Relaxed structures from a DFT study of these cases:
- O in place of one Al atom in the top plane of the Al-terminated Al3Ta(110) surface
- O in place of one Al atom 1.1 Å below the Al-terminated Al3Ta(110) surface
- O in place of one Al atom 4.0 Å below the Al-terminated Al3Ta(110) surface
- O in place of one Al atom 5.3 Å below the Al-terminated Al3Ta(110) surface

They can include metastable forms, forms that only their symmetry keeps from distorting, and reference structures, such as a clean host or a free molecule. Many lattices were held, and may come from another functional. Learned potentials proposed many of the starting structures, and made any amorphous part.

A slab (41 Al, 1 O and 12 Ta atoms), relaxed in rev-vdW-DF2 with the first 18 atoms held:
54
Lattice="8.5481 0 0 -4.2741 8.1571 0 0 0 24.4" pbc="T T F"
Al 2.137 1.359 5.5
Al 6.411 1.359 5.5
Al -2.137 4.079 5.5
Al 2.137 4.079 5.5
Al -2.137 6.798 5.5
Al 2.137 6.798 5.5
Ta 0 0 6.859
Al 4.274 0 6.859
Al 0 2.719 6.859
Ta 4.274 2.719 6.859
Ta 0 5.438 6.859
Al 4.274 5.438 6.859
Al 2.137 1.359 8.219
Al 6.411 1.359 8.219
Al -2.137 4.079 8.219
Al 2.137 4.079 8.219
Al -2.137 6.798 8.219
Al 2.137 6.798 8.219
Ta 4.273 0.004 9.607
Ta -0.001 2.717 9.597
Al 4.285 2.724 9.589
Al -0.008 5.438 9.59
Ta 4.277 5.437 9.608
Al 4.274 8.153 9.579
Al 2.136 1.361 10.935
Al 6.412 1.359 10.935
Al 2.143 4.082 10.936
Al 2.142 6.791 10.944
Al 6.406 4.08 10.993
Al -2.143 6.793 10.952
Al 0.009 2.724 12.292
Ta 4.272 2.72 12.308
Ta 0.009 5.441 12.296
Al -0.002 8.155 12.312
Ta 4.272 8.153 12.279
Al 4.288 5.434 12.356
Al 2.143 1.349 13.627
Al 6.418 1.358 13.618
Al 2.131 4.077 13.642
Al -2.145 6.792 13.673
Al 2.132 6.796 13.653
Al -2.121 4.062 13.802
Ta 0.025 2.694 14.955
Ta 0.011 8.134 15.007
Al -0.007 0.033 15.13
Al 4.245 2.697 15.191
Al -0.001 5.411 15.16
Ta 4.373 5.478 15.241
Al 6.452 1.454 16.249
Al 2.085 1.398 16.278
Al 2.088 4.103 16.335
Al 2.108 6.818 16.334
Al -2.003 6.914 16.38
O 5.396 5.637 16.854

A slab (41 Al, 1 O and 12 Ta atoms), relaxed in rev-vdW-DF2 with the first 18 atoms held:
54
Lattice="8.5481 0 0 -4.2741 8.1571 0 0 0 24.4" pbc="T T F"
Al 2.137 1.359 5.5
Al 6.411 1.359 5.5
Al -2.137 4.079 5.5
Al 2.137 4.079 5.5
Al -2.137 6.798 5.5
Al 2.137 6.798 5.5
Ta 0 0 6.859
Al 4.274 0 6.859
Al 0 2.719 6.859
Ta 4.274 2.719 6.859
Ta 0 5.438 6.859
Al 4.274 5.438 6.859
Al 2.137 1.359 8.219
Al 6.411 1.359 8.219
Al -2.137 4.079 8.219
Al 2.137 4.079 8.219
Al -2.137 6.798 8.219
Al 2.137 6.798 8.219
Al 0 0.001 9.581
Ta 4.274 0.001 9.614
Ta 0 2.722 9.611
Al 4.274 2.715 9.585
Al 0 5.439 9.591
Ta 4.274 5.434 9.6
Al 2.137 4.074 10.943
Al 6.411 4.074 10.943
Al -2.134 6.796 10.939
Al 2.133 6.796 10.938
Al 2.138 1.358 10.951
Al 6.41 1.357 10.951
Al 0 2.705 12.337
Ta 4.274 2.714 12.308
Ta 0 5.44 12.313
Al 4.274 5.441 12.301
Ta 4.274 8.143 12.252
Al 4.273 0.004 12.353
Al 2.147 4.076 13.644
Al 6.401 4.076 13.643
Al -2.149 6.806 13.642
Al 2.149 6.806 13.64
Al 2.076 1.356 13.659
Al 6.472 1.356 13.659
Ta 4.274 5.433 15.005
Ta 4.274 0.079 15.086
Ta -0.001 2.853 15.052
Al 4.273 2.748 15.24
Al 0 5.525 15.207
Al 2.045 1.478 16.269
Al 6.501 1.479 16.27
Al -2.118 4.204 16.302
Al 2.118 4.203 16.303
Al -2.412 6.956 16.335
Al 2.41 6.957 16.332
O 4.273 6.993 16.408

A slab (41 Al, 1 O and 12 Ta atoms), relaxed in rev-vdW-DF2 with the first 18 atoms held:
54
Lattice="8.5481 0 0 -4.2741 8.1571 0 0 0 24.4" pbc="T T F"
Al 2.137 1.359 5.5
Al 6.411 1.359 5.5
Al -2.137 4.079 5.5
Al 2.137 4.079 5.5
Al -2.137 6.798 5.5
Al 2.137 6.798 5.5
Ta 0 0 6.859
Al 4.274 0 6.859
Al 0 2.719 6.859
Ta 4.274 2.719 6.859
Ta 0 5.438 6.859
Al 4.274 5.438 6.859
Al 2.137 1.359 8.219
Al 6.411 1.359 8.219
Al -2.137 4.079 8.219
Al 2.137 4.079 8.219
Al -2.137 6.798 8.219
Al 2.137 6.798 8.219
Al 0.013 0 9.595
Ta 4.275 0.001 9.594
Ta -0.001 2.715 9.599
Al 4.261 2.719 9.585
Al 0 5.437 9.578
Ta 4.274 5.439 9.613
Al 6.413 1.36 10.924
Al 2.139 4.075 10.943
Al 6.409 4.079 10.945
Al -2.138 6.801 10.945
Al 2.142 6.8 10.948
Al 2.137 1.356 11.009
Al 4.278 0.008 12.29
Al 0.008 2.717 12.304
Ta 4.267 2.72 12.294
Ta 0.001 5.442 12.266
Al 4.265 5.432 12.346
Ta -4.269 8.152 12.325
Al 6.39 1.38 13.595
Al 2.135 4.076 13.639
Al -2.099 6.802 13.635
Al 6.384 4.09 13.65
Al 2.158 6.812 13.656
Al 2.134 1.357 13.884
Ta -0.064 2.783 14.972
Ta 0.054 8.123 14.954
Al -0.03 5.431 15.077
Ta 4.266 5.443 15.085
Al 8.482 0.11 15.199
Al 4.219 2.707 15.218
Al 6.378 1.388 16.257
Al 2.064 4.04 16.272
Al -2.095 4.111 16.315
Al 1.98 6.763 16.293
Al -1.877 6.918 16.441
O -3.648 7.114 16.395

A slab (41 Al, 1 O and 12 Ta atoms), relaxed in rev-vdW-DF2 with the first 18 atoms held:
54
Lattice="8.5481 0 0 -4.2741 8.1571 0 0 0 24.4" pbc="T T F"
Al 2.137 1.359 5.5
Al 6.411 1.359 5.5
Al -2.137 4.079 5.5
Al 2.137 4.079 5.5
Al -2.137 6.798 5.5
Al 2.137 6.798 5.5
Ta 0 0 6.859
Al 4.274 0 6.859
Al 0 2.719 6.859
Ta 4.274 2.719 6.859
Ta 0 5.438 6.859
Al 4.274 5.438 6.859
Al 2.137 1.359 8.219
Al 6.411 1.359 8.219
Al -2.137 4.079 8.219
Al 2.137 4.079 8.219
Al -2.137 6.798 8.219
Al 2.137 6.798 8.219
Ta 4.277 0.001 9.601
Ta -0.003 2.711 9.62
Al 4.272 2.74 9.611
Al 0.006 5.431 9.6
Ta 4.271 5.445 9.564
Al 4.272 8.145 9.576
Al 2.14 1.37 10.939
Al 6.396 1.376 10.94
Al -2.151 6.791 10.895
Al 2.166 6.797 10.933
Al 2.211 4.102 10.972
Al 6.324 4.111 10.983
Ta 0.004 0.004 12.263
Al -0.007 2.738 12.335
Ta 4.264 2.662 12.329
Ta -0.025 5.441 12.33
Al -0.03 8.153 12.293
O 4.496 6.571 13.466
Al 2.105 1.335 13.647
Al 2.166 4.05 13.645
Al -2.106 6.712 13.639
Al 6.424 1.291 13.66
Al 6.378 3.991 13.658
Al 2.064 6.752 13.659
Ta -0.05 8.119 15.001
Ta -0.017 2.656 15.062
Ta 4.268 5.411 15.118
Al 4.246 2.697 15.186
Al -0.024 5.382 15.235
Al 8.497 0.006 15.587
Al 2.154 1.334 16.312
Al 6.32 1.344 16.321
Al 2.106 4.03 16.306
Al 6.397 4.032 16.317
Al -2.122 6.765 16.321
Al 2.082 6.763 16.294

A slab (41 Al, 1 O and 12 Ta atoms), relaxed in rev-vdW-DF2 with the first 18 atoms held:
54
Lattice="8.5481 0 0 -4.2741 8.1571 0 0 0 24.4" pbc="T T F"
Al 2.137 1.359 5.5
Al 6.411 1.359 5.5
Al -2.137 4.079 5.5
Al 2.137 4.079 5.5
Al -2.137 6.798 5.5
Al 2.137 6.798 5.5
Ta 0 0 6.859
Al 4.274 0 6.859
Al 0 2.719 6.859
Ta 4.274 2.719 6.859
Ta 0 5.438 6.859
Al 4.274 5.438 6.859
Al 2.137 1.359 8.219
Al 6.411 1.359 8.219
Al -2.137 4.079 8.219
Al 2.137 4.079 8.219
Al -2.137 6.798 8.219
Al 2.137 6.798 8.219
Ta 4.26 0.022 9.615
Ta -0.031 2.692 9.557
Al 4.202 2.757 9.593
Al 0.101 5.405 9.613
Ta 4.3 5.442 9.58
Al 4.248 8.14 9.577
Al 6.443 1.323 10.921
Al 2.078 1.466 10.897
Al -2.096 4.09 10.915
Al 2.147 6.665 10.934
Al -2.127 6.827 10.923
Ta 4.441 2.715 12.282
Al 0.016 2.756 12.268
Al 4.248 5.412 12.259
Ta -0.031 5.478 12.318
Ta 4.283 8.137 12.297
Al 0.029 8.156 12.311
O 2.363 2.623 12.445
Al 2.055 4.16 13.521
Al 6.448 1.355 13.624
Al -2.112 4.08 13.618
Al -2.144 6.762 13.597
Al 2.138 6.815 13.604
Al 2.043 1.25 13.724
Ta -0.019 2.707 15.046
Ta 4.247 5.411 14.976
Ta -0.019 8.155 15.014
Al 4.306 2.704 15.217
Al -0.03 5.435 15.218
Al 4.244 8.135 15.219
Al 2.138 4.045 16.19
Al -2.163 6.797 16.246
Al 2.122 6.765 16.245
Al 6.406 1.335 16.277
Al 2.14 1.366 16.312
Al 6.4 4.078 16.267

A slab (41 Al, 1 O and 12 Ta atoms), relaxed in rev-vdW-DF2 with the first 18 atoms held:
54
Lattice="8.5481 0 0 -4.2741 8.1571 0 0 0 24.4" pbc="T T F"
Al 2.137 1.359 5.5
Al 6.411 1.359 5.5
Al -2.137 4.079 5.5
Al 2.137 4.079 5.5
Al -2.137 6.798 5.5
Al 2.137 6.798 5.5
Ta 0 0 6.859
Al 4.274 0 6.859
Al 0 2.719 6.859
Ta 4.274 2.719 6.859
Ta 0 5.438 6.859
Al 4.274 5.438 6.859
Al 2.137 1.359 8.219
Al 6.411 1.359 8.219
Al -2.137 4.079 8.219
Al 2.137 4.079 8.219
Al -2.137 6.798 8.219
Al 2.137 6.798 8.219
Ta -0.011 2.674 9.571
Al 4.253 2.722 9.612
Al 0.057 5.389 9.634
O 2.347 5.45 9.556
Ta 4.448 5.427 9.629
Al -4.233 8.15 9.587
Ta 0.029 8.153 9.608
Al 6.437 1.324 10.92
Al 2.162 1.488 10.925
Al -2.077 4.062 10.95
Al -2.087 6.831 10.949
Al 2.095 6.686 11.026
Al 4.262 0.009 12.325
Al 0.076 2.742 12.264
Ta 4.33 2.702 12.31
Al 4.292 5.398 12.317
Ta 4.275 8.128 12.291
Ta -0.033 5.466 12.363
Al 2.159 4.085 13.435
Al 6.438 1.344 13.612
Al 2.156 1.374 13.614
Al -2.112 4.066 13.632
Al -2.135 6.798 13.639
Al 2.148 6.772 13.66
Ta 0.019 2.715 15.002
Ta 4.294 5.439 15.038
Ta 0.014 8.154 15.038
Al 4.3 2.717 15.199
Al 0.01 5.437 15.223
Al -4.258 8.155 15.193
Al 2.153 4.076 16.164
Al 2.15 1.363 16.259
Al 6.436 1.357 16.264
Al -2.116 4.071 16.275
Al -2.125 6.796 16.281
Al 2.162 6.797 16.291
